Relaxed surfaces of InZr3N2 (P63/mmc)

Miller indices refer to the conventional cell with roughly a = 3.3 Å, c = 20.4 Å. A slab's termination, or an adsorbate's site, needn't be the most stable one. Unless it was free, the lattice is the bulk crystal's, which may come from another functional.

A (0001) slab with CO added as an adsorbate (CIn8N16OZr24), relaxed in RPBE with the first 24 atoms held:
50
Lattice="6.5788 0 0 -3.2894 5.6974 0 0 0 33.0056" pbc="T T F"
In 0 0 6.206
In 3.289 0 6.206
In -1.645 2.849 6.206
In 1.645 2.849 6.206
Zr 0 1.899 8.744
Zr 3.289 1.899 8.744
Zr -1.645 4.748 8.744
Zr 1.645 4.748 8.744
N 1.645 0.95 10.052
N 4.934 0.95 10.052
N 0 3.798 10.052
N 3.289 3.798 10.052
Zr 0 0 11.383
Zr 3.289 0 11.383
Zr -1.645 2.849 11.383
Zr 1.645 2.849 11.383
N 0 1.899 12.714
N 3.289 1.899 12.714
N -1.645 4.748 12.714
N 1.645 4.748 12.714
Zr 1.645 0.95 13.989
Zr 4.934 0.95 13.989
Zr 0 3.798 13.989
Zr 3.289 3.798 13.989
In -1.644 2.847 16.514
In 1.643 2.848 16.513
In 0 5.695 16.514
In 3.289 5.696 16.513
Zr 1.645 0.949 19.037
Zr 4.925 0.951 19.042
Zr 0 3.795 19.043
Zr 3.287 3.793 19.037
N 0.003 1.903 20.317
N 3.288 1.896 20.315
N -1.649 4.747 20.318
N 1.64 4.738 20.317
Zr 6.57 0.001 21.622
Zr 1.646 2.844 21.632
Zr -1.635 2.861 21.633
Zr -0.009 5.677 21.633
N 0.015 3.786 22.948
N 1.64 0.947 22.967
N 4.932 0.947 22.975
N 3.286 3.797 22.967
Zr 0.013 1.903 24.295
Zr 3.357 1.858 24.285
Zr 1.644 4.728 24.295
Zr -1.74 4.8 24.329
C -3.255 5.673 25.528
O 5.467 0.638 25.853

A (0001) slab with CO added as an adsorbate (CIn8N16OZr24), relaxed in RPBE with the first 24 atoms held:
50
Lattice="6.5788 0 0 -3.2894 5.6974 0 0 0 33.0056" pbc="T T F"
In 0 0 6.206
In 3.289 0 6.206
In -1.645 2.849 6.206
In 1.645 2.849 6.206
Zr 0 1.899 8.744
Zr 3.289 1.899 8.744
Zr -1.645 4.748 8.744
Zr 1.645 4.748 8.744
N 1.645 0.95 10.052
N 4.934 0.95 10.052
N 0 3.798 10.052
N 3.289 3.798 10.052
Zr 0 0 11.383
Zr 3.289 0 11.383
Zr -1.645 2.849 11.383
Zr 1.645 2.849 11.383
N 0 1.899 12.714
N 3.289 1.899 12.714
N -1.645 4.748 12.714
N 1.645 4.748 12.714
Zr 1.645 0.95 13.989
Zr 4.934 0.95 13.989
Zr 0 3.798 13.989
Zr 3.289 3.798 13.989
In 1.644 2.848 16.512
In 4.932 2.851 16.517
In -0.001 5.697 16.517
In 3.29 5.694 16.517
Zr 1.646 0.95 19.042
Zr 4.935 0.95 19.048
Zr 0.001 3.799 19.042
Zr 3.281 3.793 19.038
N -0.002 1.898 20.313
N 3.283 1.907 20.319
N -1.648 4.746 20.308
N 1.649 4.739 20.319
Zr 3.3 0.006 21.601
Zr 1.629 2.84 21.662
Zr -1.653 2.862 21.652
Zr -3.282 5.684 21.652
N 4.91 0.936 22.878
N 1.642 0.925 22.977
N -0.022 3.808 22.977
N 3.309 3.81 22.976
Zr 3.276 1.926 24.277
Zr 1.661 4.723 24.277
Zr -1.576 4.787 24.255
Zr -0.241 1.76 24.453
O 3.569 0.162 25.673
C 4.787 0.865 25.65
